Relaxed surfaces of BaPdIn2Sn (I4mm)

Miller indices refer to the conventional cell with roughly a = 4.9 Å, c = 11.7 Å. A slab's termination, or an adsorbate's site, needn't be the most stable one. Unless it was free, the lattice is the bulk crystal's, which may come from another functional.

A (112) slab (3 Ba, 6 In, 3 Pd and 3 Sn atoms), relaxed in RPBE with the first 9 atoms held:
15
Lattice="6.9535 0 0 0 6.9324 0 0 0 23.1655" pbc="T T F"
Pd 3.732 0 7.209
In 1.725 1.809 7.462
Ba 5.142 3.466 7.519
In 1.725 5.123 7.462
Sn 6.294 0 7.89
Pd 2.073 3.466 9.655
Ba 3.481 0 10.464
In 0.078 1.733 10.506
In 0.078 5.199 10.506
Sn 4.465 3.466 10.964
Pd 0.549 0 12.689
In 5.406 1.741 13.502
Ba 1.855 3.466 13.463
In 5.406 5.191 13.502
Sn 2.928 0 14.111

A (112) slab (3 Ba, 6 In, 3 Pd and 3 Sn atoms), relaxed in RPBE with the first 9 atoms held:
15
Lattice="6.9535 0 0 0 6.9324 0 0 0 23.1655" pbc="T T F"
Sn 2.9 0 6.555
In 5.385 1.733 7.146
In 5.385 5.2 7.146
Ba 1.823 3.466 7.177
Pd 0.523 0 7.975
Sn 4.431 3.466 9.655
Ba 3.481 0 10.201
In 0.078 1.733 10.159
In 0.078 5.199 10.159
Pd 2.077 3.466 10.917
Sn 6.314 0 12.794
In 1.749 1.831 13.16
Ba 5.16 3.466 13.152
In 1.749 5.101 13.16
Pd 3.738 0 13.441

A (112) slab with H added as an adsorbate (3 Ba, 1 H, 6 In, 3 Pd and 3 Sn atoms), relaxed in RPBE with the first 9 atoms held:
16
Lattice="0 6.9324 0 -6.9535 0 0 0 0 23.1655" pbc="T T F"
Pd -3.221 0 7.209
In -5.228 1.809 7.462
Ba -1.812 3.466 7.519
In -5.228 5.123 7.462
Sn -0.66 0 7.89
Pd -4.88 3.466 9.655
Ba -3.473 0 10.464
In -6.876 1.733 10.506
In -6.876 5.199 10.506
Sn -2.487 3.476 10.954
Pd -6.35 0.002 12.731
H -4.774 6.188 12.711
In -1.493 1.736 13.437
Ba -5.05 3.488 13.478
In -1.491 5.17 13.527
Sn -3.929 6.915 14.4

A (112) slab with H added as an adsorbate (3 Ba, 1 H, 6 In, 3 Pd and 3 Sn atoms), relaxed in RPBE with the first 9 atoms held:
16
Lattice="0 6.9324 0 -6.9535 0 0 0 0 23.1655" pbc="T T F"
Pd -3.221 0 7.209
In -5.228 1.809 7.462
Ba -1.812 3.466 7.519
In -5.228 5.123 7.462
Sn -0.66 0 7.89
Pd -4.88 3.466 9.655
Ba -3.473 0 10.464
In -6.876 1.733 10.506
In -6.876 5.199 10.506
Sn -2.462 3.465 10.94
Pd -6.409 0.001 12.699
Ba -5.069 3.471 13.39
In -1.451 1.781 13.511
In -1.457 5.156 13.506
Sn -3.966 0.006 14
H -3.945 6.928 15.773

A (112) slab with H added as an adsorbate (3 Ba, 1 H, 6 In, 3 Pd and 3 Sn atoms), relaxed in RPBE with the first 9 atoms held:
16
Lattice="0 6.9324 0 -6.9535 0 0 0 0 23.1655" pbc="T T F"
Sn -4.053 0 6.555
In -1.568 1.733 7.146
In -1.568 5.2 7.146
Ba -5.131 3.466 7.177
Pd -6.43 0 7.975
Sn -2.522 3.466 9.655
Ba -3.473 0 10.201
In -6.876 1.733 10.159
In -6.876 5.199 10.159
Pd -4.875 3.457 10.925
Sn -0.662 6.9 12.822
In -5.152 5.185 13.115
In -5.349 1.939 13.229
Ba -1.845 3.467 13.207
Pd -3.233 0.185 13.577
H -3.577 1.61 14.434

A (112) slab with OH added as an adsorbate (3 Ba, 1 H, 6 In, 1 O, 3 Pd and 3 Sn atoms), relaxed in RPBE with the first 9 atoms held:
17
Lattice="0 6.9324 0 -6.9535 0 0 0 0 23.1655" pbc="T T F"
Sn -4.053 0 6.555
In -1.568 1.733 7.146
In -1.568 5.2 7.146
Ba -5.131 3.466 7.177
Pd -6.43 0 7.975
Sn -2.522 3.466 9.655
Ba -3.473 0 10.201
In -6.876 1.733 10.159
In -6.876 5.199 10.159
Pd -4.877 3.466 10.964
Sn -0.6 6.924 12.625
In -5.066 1.792 13.168
In -5.062 5.134 13.171
Ba -1.625 3.459 13.263
Pd -3.08 6.931 13.578
O -6.298 3.428 14.553
H -6.048 3.416 15.492

A (112) slab with OH added as an adsorbate (3 Ba, 1 H, 6 In, 1 O, 3 Pd and 3 Sn atoms), relaxed in RPBE with the first 9 atoms held:
17
Lattice="0 6.9324 0 -6.9535 0 0 0 0 23.1655" pbc="T T F"
Pd -3.221 0 7.209
In -5.228 1.809 7.462
Ba -1.812 3.466 7.519
In -5.228 5.123 7.462
Sn -0.66 0 7.89
Pd -4.88 3.466 9.655
Ba -3.473 0 10.464
In -6.876 1.733 10.506
In -6.876 5.199 10.506
Sn -2.512 3.466 10.986
Pd -6.508 0 12.698
In -1.781 1.581 13.414
In -1.781 5.351 13.415
Ba -5.293 3.465 13.511
Sn -4.289 6.931 14.322
O -0.841 3.464 14.565
H -1.067 3.463 15.512

A (112) slab with OH added as an adsorbate (3 Ba, 1 H, 6 In, 1 O, 3 Pd and 3 Sn atoms), relaxed in RPBE with the first 9 atoms held:
17
Lattice="0 6.9324 0 -6.9535 0 0 0 0 23.1655" pbc="T T F"
Pd -3.221 0 7.209
In -5.228 1.809 7.462
Ba -1.812 3.466 7.519
In -5.228 5.123 7.462
Sn -0.66 0 7.89
Pd -4.88 3.466 9.655
Ba -3.473 0 10.464
In -6.876 1.733 10.506
In -6.876 5.199 10.506
Sn -2.471 3.466 10.945
Pd -6.419 0 12.676
In -1.439 1.803 13.511
Ba -5.062 3.466 13.47
In -1.439 5.129 13.511
Sn -3.994 0 13.975
O -4.32 0 16.022
H -3.477 0 16.504
